Relaxed surfaces of NdCaTl2 (P4/mmm)

Miller indices refer to the conventional cell with roughly a = 5.6 Å, c = 3.9 Å. A slab's termination, or an adsorbate's site, needn't be the most stable one. Unless it was free, the lattice is the bulk crystal's, which may come from another functional.

A (100) slab (2 Ca, 2 Nd and 4 Tl atoms), relaxed in RPBE with the first 4 atoms held:
8
Lattice="3.9833 0 0 0 5.5989 0 0 0 23.9183" pbc="T T F"
Tl 1.992 0 10.559
Ca 0 2.799 10.559
Nd 0 0 13.359
Tl 1.992 2.799 13.359
Tl 1.992 2.799 7.592
Nd 0 0 7.857
Tl 1.992 0 16.21
Ca 0 2.799 16.2

A (100) slab (2 Ca, 2 Nd and 4 Tl atoms), relaxed in RPBE with the first 4 atoms held:
8
Lattice="3.9833 0 0 0 5.5989 0 0 0 23.9183" pbc="T T F"
Tl 1.992 2.799 6.342
Nd 0 0 6.607
Tl 1.992 0 9.309
Ca 0 2.799 9.309
Nd 0 0 11.996
Tl 1.992 2.799 12.205
Tl 1.992 0 14.918
Ca 0 2.799 14.965

A (100) slab with N added as an adsorbate (4 Ca, 1 N, 4 Nd and 8 Tl atoms), relaxed in RPBE with the first 8 atoms held:
17
Lattice="3.9833 5.5989 0 -3.9833 5.5989 0 0 0 23.9183" pbc="T T F"
Ca 0 2.799 6.468
Tl -1.992 5.599 6.458
Tl 1.992 5.599 6.458
Ca 0 8.398 6.468
Nd 0 0 9.309
Tl -1.992 2.799 9.309
Tl 1.992 2.799 9.309
Nd 0 5.599 9.309
Ca -0.046 2.793 12.116
Tl 1.992 5.534 12.073
Tl -1.992 5.668 12.129
Ca 0.046 8.392 12.116
Tl -1.992 8.203 14.798
Nd 0.153 5.534 15
Nd 3.831 5.534 15
Tl -1.992 2.945 15.61
N 1.992 6.279 15.913

A (100) slab (4 Ca, 4 Nd and 8 Tl atoms), relaxed in RPBE with the first 8 atoms held:
16
Lattice="3.9833 5.5989 0 -3.9833 5.5989 0 0 0 23.9183" pbc="T T F"
Ca 0 2.799 6.468
Tl -1.992 5.599 6.458
Tl 1.992 5.599 6.458
Ca 0 8.398 6.468
Nd 0 0 9.309
Tl -1.992 2.799 9.309
Tl 1.992 2.799 9.309
Nd 0 5.599 9.309
Ca -0.008 2.796 12.076
Tl -1.992 5.604 12.073
Tl 1.992 5.588 12.066
Ca 0.008 8.394 12.076
Nd 0.002 5.584 14.8
Nd -0.002 11.183 14.8
Tl -1.992 8.378 15.028
Tl 1.992 8.386 15.077
